Relaxed surfaces of La3SnN (Pm-3m)

Miller indices refer to the conventional cell with roughly a = 5.1 Å. A slab's termination, or an adsorbate's site, needn't be the most stable one. Unless it was free, the lattice is the bulk crystal's, which may come from another functional.

A (100) slab (9 La, 3 N and 3 Sn atoms), relaxed in r2SCAN with the first 5 atoms held:
15
Lattice="5.1109 0 0 0 5.1109 0 0 0 28.4173" pbc="T T F"
Sn 0 0 12.931
La 2.555 2.555 12.931
La 2.555 0 15.486
La 0 2.555 15.486
N 2.555 2.555 15.486
La 2.555 2.555 7.799
Sn 0 0 8.102
N 2.555 2.555 10.135
La 2.555 0 10.408
La 0 2.555 10.408
La 2.555 2.555 18.013
Sn 0 0 18.143
N 2.555 2.555 20.474
La 2.555 0 20.661
La 0 2.555 20.661

A (110) slab (12 La, 4 N and 4 Sn atoms), relaxed in r2SCAN:
20
Lattice="5.1109 0 0 0 7.2279 0 0 0 30.0958" pbc="T T F"
La 2.555 2.045 8.136
N 2.555 0.314 9.542
La 0 7.064 9.534
Sn 0 3.453 9.796
La 2.555 5.265 11.287
La 2.555 1.654 11.666
N 2.555 3.63 13.206
Sn 0 7.157 13.156
La 0 3.63 13.32
La 2.555 5.541 14.915
La 2.555 1.927 15.18
La 0 0.016 16.776
N 2.555 0.016 16.89
Sn 0 3.543 16.94
La 2.555 5.268 18.43
La 2.555 1.651 18.808
Sn 0 7.067 20.3
La 0 3.45 20.562
N 2.555 3.928 20.554
La 2.555 5.659 21.959

A (211) slab (18 La, 6 N and 6 Sn atoms), relaxed in r2SCAN:
30
Lattice="7.2279 0 0 0 8.8524 0 0 0 28.1591" pbc="T T F"
La 5.903 8.749 7.936
La 3.405 2.81 8.981
Sn 7.128 2.899 9.063
N 7.078 7.41 9.059
La 1.839 6.113 9.56
La 5.495 5.743 9.995
N 3.488 4.333 10.671
Sn 3.713 8.836 10.892
La 0.137 0.062 11.069
La 5.31 2.863 12.093
La 1.673 3.128 12.067
La 3.536 5.95 12.935
Sn 7.198 5.907 13.002
N 0.024 1.556 13.12
La 1.892 0.083 14.075
La 5.506 8.769 14.084
N 3.638 7.297 15.039
Sn 3.584 2.946 15.157
La 7.15 2.903 15.224
La 5.287 5.724 16.092
La 1.696 5.99 16.066
La 3.751 8.79 17.091
Sn 0.099 0.016 17.267
N 7.102 4.519 17.488
La 1.881 3.109 18.164
La 5.453 2.74 18.599
N 3.464 1.442 19.1
Sn 3.514 5.953 19.096
La 7.019 6.042 19.178
La 2.289 0.104 20.223

A (311) slab (42 La, 14 N and 14 Sn atoms), relaxed in r2SCAN:
70
Lattice="12.5191 0 0 -4.173 13.8404 0 0 0 26.427" pbc="T T F"
La 5.658 10.853 8.403
N 5.833 13.02 8.372
La 8.124 0.303 8.456
La 7.486 3.886 8.736
La 0.877 4.064 8.71
La 6.033 7.49 8.676
La -1.15 10.983 8.683
Sn 2.239 0.692 8.918
Sn 0.157 7.571 8.918
N 4.414 8.817 9.427
N 6.51 2.068 9.48
La 2.248 10.077 9.95
La 7.448 13.728 9.879
La 4.216 3.137 10.07
La 9.679 6.701 10.056
Sn 10.435 3.175 10.249
La 3.109 6.632 10.205
Sn 8.38 10.019 10.216
La 1.001 13.583 10.211
N 2.024 4.361 10.69
N -0.008 11.314 10.653
Sn 6.333 5.676 11.536
Sn 4.174 12.568 11.632
La -0.95 9.154 11.691
La -2.091 12.577 11.729
La 7.351 2.084 11.794
La 1.097 2.208 11.766
La 0.066 5.645 11.806
La 5.204 9.184 11.75
N 10.37 6.921 12.302
N 8.292 13.815 12.347
Sn 4.155 1.251 13.223
La 10.471 1.25 13.232
La 3.13 4.718 13.213
La 9.389 4.718 13.213
Sn 2.104 8.185 13.204
La 8.308 8.186 13.195
La 1.043 11.639 13.213
La 7.303 11.639 13.213
N 8.409 2.516 14.125
N 6.314 9.462 14.08
La 6.194 3.791 14.621
La -1.091 7.353 14.633
La 1.056 0.252 14.677
La 7.209 0.282 14.736
La 5.163 7.228 14.661
La 4.177 10.7 14.698
Sn -2.087 10.709 14.795
Sn -0.074 3.761 14.891
N 4.236 5.076 15.737
N 2.095 11.963 15.774
La 3.151 2.804 16.222
Sn 8.344 6.261 16.178
La 1.085 9.694 16.216
Sn 6.225 13.258 16.211
La 9.099 2.735 16.371
La 2.043 6.3 16.357
La 7.158 9.549 16.548
La -0.161 13.2 16.477
N -0.25 7.369 16.947
N 1.846 0.619 17
Sn 6.103 1.866 17.509
Sn 4.02 8.745 17.509
La 5.383 5.372 17.717
La -1.227 5.551 17.691
La 3.237 12.294 17.744
La 0.226 1.947 17.751
La -1.865 9.134 17.971
La -3.571 12.424 18.024
N 8.772 10.257 18.055

A (211) slab (18 La, 6 N and 6 Sn atoms), relaxed in r2SCAN with the first 10 atoms held:
30
Lattice="7.2279 0 0 0 8.8524 0 0 0 27.1159" pbc="T T F"
La 1.807 2.951 11.993
La 5.421 2.951 11.993
N 0 1.475 13.036
Sn 0 5.902 13.036
La 3.614 5.902 13.036
La 1.807 0 14.08
La 5.421 0 14.08
La 0 2.951 15.123
Sn 3.614 2.951 15.123
N 3.614 7.377 15.123
La 1.747 0.045 7.991
La 5.481 0.045 7.991
La 3.614 3.262 8.775
N 0 7.665 8.83
Sn 0 2.875 8.971
La 1.759 5.968 9.929
La 5.469 5.968 9.929
N 3.614 4.353 10.832
Sn 3.614 0.036 10.853
La 0 8.799 11.109
La 1.821 5.825 16.077
La 5.407 5.825 16.077
Sn 0 8.814 17.08
N 0 4.636 17.431
La 3.614 8.653 17.459
La 1.786 2.883 18.474
La 5.442 2.883 18.474
N 3.614 1.695 18.667
Sn 3.614 5.651 18.994
La 0 6.152 19.144

A (221) slab (36 La, 12 N and 12 Sn atoms), relaxed in r2SCAN:
60
Lattice="7.2279 0 0 0 21.6838 0 0 0 25.8618" pbc="T T F"
La 0 21.018 7.646
Sn 3.614 20.378 8.119
La 1.873 17.554 8.663
La 5.355 17.554 8.663
N 0 1.048 8.898
La 1.754 6.536 8.884
La 5.474 6.536 8.884
N 3.614 12.154 9.27
La 3.614 14.381 9.329
La 0 3.461 9.425
Sn 0 14.567 9.501
Sn 3.614 3.754 9.74
La 1.744 11.197 9.946
La 5.484 11.197 9.946
N 3.614 16.96 10.251
La 1.883 0.652 10.441
La 5.345 0.652 10.441
N 0 5.972 10.373
Sn 0 19.27 11.115
Sn 3.614 8.363 11.159
La 0 8.324 11.449
La 3.614 19.285 11.356
N 0 10.843 11.861
La 1.814 16.285 12.023
La 5.414 16.285 12.023
N 3.614 0.04 12.18
La 1.786 5.342 12.21
La 5.442 5.342 12.21
La 0 13.226 12.658
Sn 3.614 13.275 12.88
Sn 0 2.385 12.982
La 3.614 2.434 13.204
La 1.828 10.319 13.652
La 5.4 10.319 13.652
N 0 15.62 13.682
La 1.8 21.06 13.839
La 5.428 21.06 13.839
N 3.614 4.818 14.001
La 3.614 7.337 14.413
La 0 18.06 14.506
Sn 0 7.297 14.702
Sn 3.614 18.074 14.747
La 1.731 15.008 15.42
La 5.497 15.008 15.42
N 3.614 9.688 15.489
N 0 20.385 15.611
La 1.87 4.463 15.916
La 5.357 4.463 15.916
Sn 0 11.906 16.121
Sn 3.614 1.094 16.361
La 3.614 12.199 16.437
La 0 1.279 16.533
N 0 3.507 16.592
La 1.86 9.124 16.978
La 5.368 9.124 16.978
N 3.614 14.612 16.964
La 1.741 19.79 17.199
La 5.487 19.79 17.199
Sn 0 16.967 17.743
La 3.614 16.326 18.215

A (210) slab (36 La, 12 N and 12 Sn atoms), relaxed in r2SCAN:
60
Lattice="10.2218 0 0 0 11.4283 0 0 0 29.354" pbc="T T F"
La 2.515 1.019 8.034
Sn 10.176 6.861 8.237
La 9.929 10.206 8.758
La 7.865 4.381 9.017
La 2.395 4.665 9.022
La 5.382 10.427 8.999
N 2.503 10.549 9.012
N 7.655 10.247 9.268
La 2.522 8.151 9.909
Sn 5.02 2.287 10.097
Sn 0.114 2.313 10.204
La 7.662 7.944 10.157
N 7.666 5.495 10.997
N 2.573 5.723 11.037
La 7.778 0.215 11.247
La 5.106 5.662 11.274
La 2.484 0.009 11.386
La 0.011 5.757 11.393
Sn 5.098 9.195 12.28
Sn 10.213 9.176 12.311
La 2.568 3.44 12.448
La 7.677 3.458 12.54
La 2.542 6.95 13.422
La 7.703 6.856 13.499
N 2.574 1.165 13.617
La 5.121 1.174 13.612
N 7.673 1.171 13.604
La 0.016 1.185 13.696
Sn 5.119 4.59 14.629
La 7.676 10.275 14.626
Sn 0.008 4.552 14.725
La 2.565 10.296 14.728
La 0.01 7.969 15.742
La 5.127 7.958 15.658
N 7.685 7.977 15.737
N 2.562 7.972 15.75
La 7.653 2.193 15.932
La 2.592 2.286 15.855
La 2.566 5.685 16.814
La 7.679 5.703 16.906
Sn 5.102 11.395 17.043
Sn 10.209 11.376 17.074
La 5.122 3.386 17.961
La 7.594 9.133 17.968
La 10.217 3.48 18.08
La 2.667 8.928 18.107
N 7.684 3.419 18.317
N 2.556 3.648 18.357
Sn 5.225 6.83 19.15
La 2.551 1.199 19.197
Sn 10.131 6.855 19.257
La 7.633 0.992 19.445
N 2.544 10.324 20.086
La 7.505 4.478 20.332
La 2.754 4.761 20.337
N 7.614 10.022 20.342
La 0.271 10.144 20.355
La 4.818 10.365 20.597
Sn 5.065 2.282 21.117
La 7.626 8.123 21.32
